Relaxed structures: R3m BaTiO3(11-20) on P4mm PbTiO3(100)

2 cells of BaTiO3(11-20) on 3 of PbTiO3(100), with [1-10-1] along [001]; the film is strained by +3.4% and +3.1% in the plane and −0.9% along its normal. The learned potential PET-MAD placed the film on the substrate, for up to three pairs of terminations. DFT then relaxed up to 6 Å on each side of the interface, with the rest of the substrate held and the rest of the film rigid, and the same atoms of each slab alone.

The strained slab of R3m BaTiO3(11-20) alone (14 Ba, 42 O and 14 Ti atoms), relaxed in r2SCAN+rVV10:
70
Lattice="0 4.1329 0 -11.686 0 0 0 0 33.6" pbc="T T F"
O -8.76 2.364 7.291
O -2.902 2.363 7.292
Ba -7.327 0.239 8.302
Ba -1.471 0.238 8.296
O -10.327 0.367 8.476
O -4.48 0.368 8.469
Ti -9.976 2.241 8.523
Ti -4.125 2.242 8.517
O -6.034 2.386 9.682
O -0.19 2.386 9.681
O -8.849 2.358 9.941
O -3.009 2.359 9.942
Ba -10.196 0.225 11.245
Ba -4.355 0.224 11.241
O -7.314 0.375 11.159
O -1.471 0.376 11.159
Ti -7.168 2.21 11.159
Ti -1.327 2.209 11.159
O -5.888 2.37 12.529
O -0.045 2.37 12.528
O -8.821 2.369 12.652
O -2.978 2.369 12.652
Ba -7.251 0.223 13.999
Ba -1.408 0.223 13.999
O -10.232 0.372 14.002
O -4.389 0.372 14.002
Ti -10.09 2.221 13.999
Ti -4.247 2.221 13.999
O -8.842 2.355 15.387
O -5.921 2.357 15.42
O -2.999 2.355 15.387
O -0.078 2.357 15.42
Ba -10.172 0.223 16.799
Ba -4.329 0.223 16.799
O -7.311 0.372 16.802
O -1.468 0.372 16.802
Ti -7.168 2.221 16.8
Ti -1.325 2.221 16.8
O -8.842 2.357 18.221
O -5.921 2.355 18.188
O -2.999 2.357 18.221
O -0.078 2.355 18.188
Ba -7.251 0.223 19.6
Ba -1.408 0.223 19.6
O -10.232 0.372 19.603
O -4.389 0.372 19.603
Ti -10.09 2.221 19.601
Ti -4.247 2.221 19.601
O -8.842 2.355 20.988
O -5.921 2.357 21.021
O -2.999 2.355 20.988
O -0.078 2.357 21.021
Ba -10.199 0.216 22.364
Ba -4.356 0.216 22.364
O -7.314 0.368 22.43
O -1.471 0.368 22.43
Ti -7.175 2.201 22.431
Ti -1.332 2.201 22.431
O -8.84 2.353 23.675
O -2.998 2.353 23.675
O -6.019 2.377 23.892
O -0.176 2.377 23.892
Ti -9.961 2.23 25.096
Ti -4.118 2.23 25.096
O -10.331 0.361 25.153
O -4.488 0.361 25.153
Ba -7.303 0.22 25.291
Ba -1.46 0.22 25.291
O -8.741 2.362 26.323
O -2.898 2.362 26.323

The interface (14 Ba, 87 O, 15 Pb and 29 Ti atoms), relaxed in r2SCAN+rVV10:
145
Lattice="0 4.1329 0 -11.686 0 0 0 0 53.76" pbc="T T F"
O -11.683 2.51 7.456
O -7.788 2.51 7.456
O -3.892 2.51 7.456
O -9.738 0.468 7.566
O -5.842 0.468 7.566
O -1.947 0.468 7.566
Ti -9.741 2.236 7.644
Ti -5.845 2.236 7.644
Ti -1.95 2.236 7.644
Pb -7.791 0.076 9.309
Pb -3.896 0.076 9.309
Pb 0 0.076 9.309
O -9.738 2.512 9.454
O -5.843 2.512 9.454
O -1.948 2.512 9.454
O -9.74 0.462 11.42
O -5.844 0.462 11.42
O -1.949 0.462 11.42
Ti -9.745 2.227 11.44
Ti -5.849 2.227 11.44
Ti -1.954 2.227 11.44
O -7.79 2.549 11.417
O -3.894 2.549 11.417
O 0.001 2.549 11.417
Pb -7.791 0.016 13.353
Pb -3.895 0.016 13.353
Pb 0 0.016 13.353
O -9.738 2.542 13.353
O -5.843 2.542 13.353
O -1.948 2.542 13.353
O -9.738 0.443 15.301
O -5.843 0.443 15.301
O -1.948 0.443 15.301
Ti -9.738 2.231 15.301
Ti -5.843 2.231 15.301
Ti -1.948 2.231 15.301
O -7.791 2.542 15.301
O -3.895 2.542 15.301
O 0 2.542 15.301
Pb -7.791 0.016 17.248
Pb -3.895 0.016 17.248
Pb 0 0.016 17.248
O -9.738 2.542 17.248
O -5.843 2.542 17.248
O -1.948 2.542 17.248
O -9.738 0.443 19.196
O -5.843 0.443 19.196
O -1.948 0.443 19.196
Ti -9.738 2.231 19.196
Ti -5.843 2.231 19.196
Ti -1.948 2.231 19.196
O -7.791 2.542 19.196
O -3.895 2.542 19.196
O 0 2.542 19.196
Pb -11.66 0.009 21.065
O -9.772 2.565 21.108
O -5.811 2.556 21.136
Pb -7.697 4.114 21.119
Pb -3.954 4.11 21.14
O -1.969 2.534 21.154
O -7.794 2.497 23.001
O -9.842 0.427 23.073
O -5.822 0.439 23.143
Ti -9.691 2.226 23.063
Ti -1.935 2.224 23.106
O -0.011 2.582 23.065
O -1.951 0.42 23.195
O -3.885 2.537 23.195
Ti -5.816 2.224 23.277
Pb -11.542 4.048 24.817
Pb -7.83 0.024 24.894
O -9.756 2.575 24.922
O -1.857 2.544 25.009
Pb -3.546 4.111 25.036
O -6.026 2.502 25.12
O -8.037 0.149 27.294
O -2.306 0.196 27.264
Ba -6.526 2.178 27.998
Ba -0.816 2.172 28.039
O -9.583 2.3 28.473
O -3.738 2.306 28.488
Ti -3.469 0.019 28.596
Ti -9.292 4.115 28.56
O -11.149 0.188 29.573
O -5.306 0.19 29.582
O -8.154 0.123 29.947
O -2.287 0.148 29.936
O -6.559 2.302 31.112
O -0.719 2.304 31.101
Ti -6.439 4.111 31.087
Ti -0.575 4.118 31.079
Ba -9.446 2.129 31.22
Ba -3.61 2.139 31.242
O -10.982 0.152 32.46
O -5.143 0.152 32.461
O -8.065 0.15 32.62
O -2.229 0.151 32.618
Ti -9.34 0.002 33.956
Ti -3.497 0.002 33.956
Ba -6.501 2.138 33.956
Ba -0.658 2.138 33.956
O -9.482 2.287 33.959
O -3.639 2.287 33.959
O -8.093 0.137 35.344
O -2.25 0.137 35.344
O -11.014 0.139 35.377
O -5.171 0.139 35.377
Ti -6.418 0.002 36.757
Ti -0.575 0.002 36.757
Ba -9.422 2.138 36.756
Ba -3.579 2.138 36.756
O -6.561 2.287 36.759
O -0.718 2.287 36.759
O -11.014 0.137 38.144
O -5.171 0.137 38.144
O -8.092 0.139 38.178
O -2.249 0.139 38.178
Ti -9.34 0.002 39.558
Ti -3.497 0.002 39.558
Ba -6.501 2.138 39.557
Ba -0.658 2.138 39.557
O -9.482 2.287 39.56
O -3.639 2.287 39.56
O -8.093 0.137 40.945
O -2.25 0.137 40.945
O -11.014 0.139 40.978
O -5.171 0.139 40.978
Ba -9.449 2.131 42.321
Ba -3.606 2.131 42.321
O -6.564 2.283 42.387
O -0.721 2.283 42.387
Ti -6.425 4.116 42.388
Ti -0.582 4.116 42.388
O -8.091 0.135 43.632
O -2.248 0.135 43.632
O -11.112 0.159 43.849
O -5.269 0.159 43.849
Ti -9.211 0.012 45.053
Ti -3.368 0.012 45.053
O -9.581 2.275 45.11
O -3.738 2.275 45.11
Ba -6.553 2.135 45.248
Ba -0.71 2.135 45.248
O -7.992 0.144 46.28
O -2.149 0.144 46.28
